Relaxed structures from a DFT study of Ag on Ge's site in Ge (Fd-3m); at the measured lattice

They can include metastable forms, forms that only their symmetry keeps from distorting, and reference structures, such as a clean host or a free molecule. Many lattices were held, and may come from another functional. Learned potentials proposed many of the starting structures, and made any amorphous part.

A supercell with the defect (1 Ag and 215 Ge atoms, charge -3), relaxed in r2SCAN:
216
Lattice="-16.9712 0.0001 0 -0.0001 16.9732 0 0 0 -16.9735" pbc="T T T"
Ge -16.268 0.696 -16.265
Ge -10.597 0.717 -16.266
Ge -4.948 0.705 -16.265
Ge -13.437 3.537 -16.264
Ge -7.786 3.529 -16.268
Ge -2.118 3.547 -16.27
Ge -16.265 6.397 -16.27
Ge -10.609 6.367 -16.264
Ge -4.961 6.354 -16.285
Ge -13.471 9.196 -16.268
Ge -7.768 9.197 -16.27
Ge -2.09 9.225 -16.297
Ge -16.288 12 -16.264
Ge -10.619 12.019 -16.266
Ge -4.918 12.022 -16.271
Ge -7.778 14.85 -16.264
Ge -2.12 14.817 -16.268
Ge -13.422 14.865 -16.279
Ge -12.021 2.123 -14.851
Ge -6.36 2.125 -14.853
Ge -0.706 2.124 -14.856
Ge -14.86 4.964 -14.865
Ge -9.189 4.955 -14.853
Ge -3.533 4.966 -14.855
Ge -12.034 7.793 -14.865
Ge -6.349 7.782 -14.855
Ge -0.752 7.791 -14.861
Ge -9.19 10.61 -14.856
Ge -3.525 10.564 -14.862
Ge -6.351 13.427 -14.865
Ge -9.192 16.267 -14.851
Ge -3.522 16.254 -14.865
Ge -14.84 10.664 -14.845
Ge -12.028 13.442 -14.848
Ge -0.652 13.448 -14.844
Ge -14.845 16.259 -14.848
Ge -16.263 9.199 -13.47
Ge -2.117 12.023 -13.469
Ge -13.438 0.706 -13.437
Ge -7.775 0.706 -13.438
Ge -2.123 0.705 -13.439
Ge -16.263 3.54 -13.438
Ge -10.608 3.54 -13.438
Ge -4.944 3.542 -13.444
Ge -13.441 6.37 -13.443
Ge -7.773 6.371 -13.443
Ge -2.102 6.355 -13.427
Ge -10.609 9.192 -13.439
Ge -4.961 9.213 -13.427
Ge -13.412 12.009 -13.411
Ge -7.775 12.024 -13.438
Ge -10.608 14.849 -13.437
Ge -4.945 14.846 -13.443
Ge -16.277 14.875 -13.41
Ge -14.849 2.123 -12.024
Ge -9.191 2.123 -12.025
Ge -3.534 2.126 -12.027
Ge -0.711 4.938 -12.011
Ge -12.024 4.956 -12.028
Ge -6.359 4.956 -12.029
Ge -14.86 7.793 -12.036
Ge -9.189 7.781 -12.027
Ge -3.533 7.782 -12.038
Ge -11.999 10.612 -12.002
Ge -6.377 10.604 -12.011
Ge -0.705 10.611 -12.045
Ge -14.846 13.441 -12.026
Ge -9.191 13.438 -12.024
Ge -3.523 13.427 -12.036
Ge -12.023 16.264 -12.023
Ge -6.359 16.264 -12.028
Ge -0.703 16.288 -12.002
Ge -16.264 0.717 -10.594
Ge -10.609 0.705 -10.608
Ge -4.949 0.706 -10.612
Ge -13.436 3.538 -10.61
Ge -7.776 3.539 -10.611
Ge -2.119 3.529 -10.601
Ge -16.263 6.365 -10.612
Ge -10.608 6.367 -10.612
Ge -4.944 6.371 -10.615
Ge -13.437 9.191 -10.609
Ge -7.785 9.196 -10.601
Ge -2.118 9.198 -10.62
Ge -16.268 12.019 -10.614
Ge -10.597 12.023 -10.594
Ge -4.95 12.024 -10.612
Ge -13.439 14.848 -10.603
Ge -2.124 14.85 -10.609
Ge -7.777 14.851 -10.61
Ge -12.024 2.12 -9.193
Ge -6.362 2.123 -9.195
Ge -0.71 2.123 -9.195
Ge -14.849 4.952 -9.196
Ge -9.191 4.953 -9.195
Ge -3.534 4.955 -9.198
Ge -12.021 7.779 -9.195
Ge -6.36 7.781 -9.198
Ge -0.706 7.784 -9.197
Ge -14.853 10.608 -9.193
Ge -9.192 10.605 -9.195
Ge -3.532 10.61 -9.197
Ge -12.026 13.435 -9.188
Ge -6.363 13.438 -9.195
Ge -0.708 13.434 -9.192
Ge -14.852 16.261 -9.188
Ge -9.194 16.264 -9.193
Ge -3.537 16.266 -9.195
Ge -13.439 0.701 -7.773
Ge -7.779 0.705 -7.778
Ge -2.122 0.717 -7.789
Ge -16.264 3.522 -7.789
Ge -10.609 3.536 -7.778
Ge -4.949 3.54 -7.778
Ge -13.438 6.365 -7.779
Ge -7.775 6.367 -7.779
Ge -2.123 6.367 -7.778
Ge -16.268 9.193 -7.768
Ge -10.598 9.194 -7.789
Ge -4.949 9.192 -7.778
Ge -13.442 12.02 -7.768
Ge -7.793 12.023 -7.789
Ge -2.122 12.019 -7.768
Ge -16.267 14.845 -7.768
Ge -10.613 14.848 -7.773
Ge -4.95 14.849 -7.778
Ge -14.852 2.116 -6.36
Ge -9.194 2.12 -6.363
Ge -3.537 2.123 -6.365
Ge -0.703 4.931 -6.387
Ge -12.023 4.951 -6.363
Ge -6.359 4.956 -6.362
Ge -14.845 7.775 -6.358
Ge -9.192 7.779 -6.365
Ge -3.523 7.793 -6.353
Ge -12.007 10.599 -6.379
Ge -6.385 10.612 -6.387
Ge -9.199 13.435 -6.36
Ge -3.54 13.442 -6.358
Ge -12.03 16.257 -6.356
Ge -6.364 16.264 -6.363
Ge -0.717 16.28 -6.379
Ge -0.708 10.607 -6.345
Ge -14.868 13.419 -6.344
Ge -7.777 3.538 -4.95
Ge -16.278 6.339 -4.974
Ge -13.422 9.207 -4.964
Ge -4.977 12.009 -4.974
Ge -2.109 14.865 -4.964
Ge -16.267 0.696 -4.944
Ge -10.613 0.701 -4.947
Ge -4.95 0.706 -4.949
Ge -13.439 3.531 -4.947
Ge -2.124 3.537 -4.949
Ge -10.608 6.365 -4.948
Ge -4.945 6.37 -4.944
Ge -7.778 9.191 -4.949
Ge -2.12 9.196 -4.915
Ge -16.276 12.011 -4.905
Ge -10.618 12.02 -4.944
Ge -13.446 14.841 -4.94
Ge -7.784 14.848 -4.947
Ge -12.026 2.116 -3.533
Ge -6.363 2.123 -3.537
Ge -0.708 2.12 -3.533
Ge -14.846 4.954 -3.54
Ge -9.191 4.952 -3.537
Ge -3.523 4.964 -3.526
Ge -12.028 7.775 -3.541
Ge -6.351 7.792 -3.526
Ge -0.652 7.773 -3.545
Ge -14.86 10.548 -3.526
Ge -9.194 10.607 -3.533
Ge -3.542 10.664 -3.545
Ge -12.042 13.419 -3.518
Ge -6.361 13.441 -3.54
Ge -0.768 13.427 -3.526
Ge -14.868 16.245 -3.518
Ge -9.199 16.261 -3.534
Ge -3.54 16.259 -3.541
Ge -13.442 0.696 -2.119
Ge -7.793 0.717 -2.122
Ge -2.122 0.696 -2.118
Ge -16.267 3.542 -2.118
Ge -10.597 3.522 -2.122
Ge -4.95 3.539 -2.123
Ge -13.412 6.338 -2.108
Ge -7.775 6.365 -2.123
Ge -2.117 6.397 -2.122
Ge -16.289 9.194 -2.096
Ge -10.619 9.193 -2.118
Ge -4.918 9.198 -2.122
Ge -13.482 12.011 -2.11
Ge -7.773 12.019 -2.118
Ge -2.122 11.998 -2.096
Ge -16.275 14.805 -2.11
Ge -10.618 14.845 -2.119
Ge -4.976 14.875 -2.108
Ge -14.841 7.773 -0.762
Ge -3.542 13.447 -0.762
Ge -14.853 2.12 -0.706
Ge -9.191 2.123 -0.704
Ge -3.532 2.124 -0.709
Ge -11.999 4.931 -0.711
Ge -6.377 4.938 -0.703
Ge -0.705 4.972 -0.709
Ge -9.19 7.783 -0.709
Ge -3.526 7.79 -0.662
Ge -12.041 10.607 -0.706
Ge -6.343 10.61 -0.71
Ag -0.695 10.622 -0.717
Ge -9.194 13.434 -0.706
Ge -0.708 16.246 -0.706
Ge -12.007 16.28 -0.698
Ge -6.384 16.288 -0.711
Ge -14.859 13.427 -0.647

The perfect crystal (Ge), relaxed in r2SCAN with the lattice held:
{"group": "I4_1/amd", "origin": 2, "cell": {"a": 4.001, "c": 5.657}, "sites": [["Ge", "4a", 0, 0.25, 0.875]]}
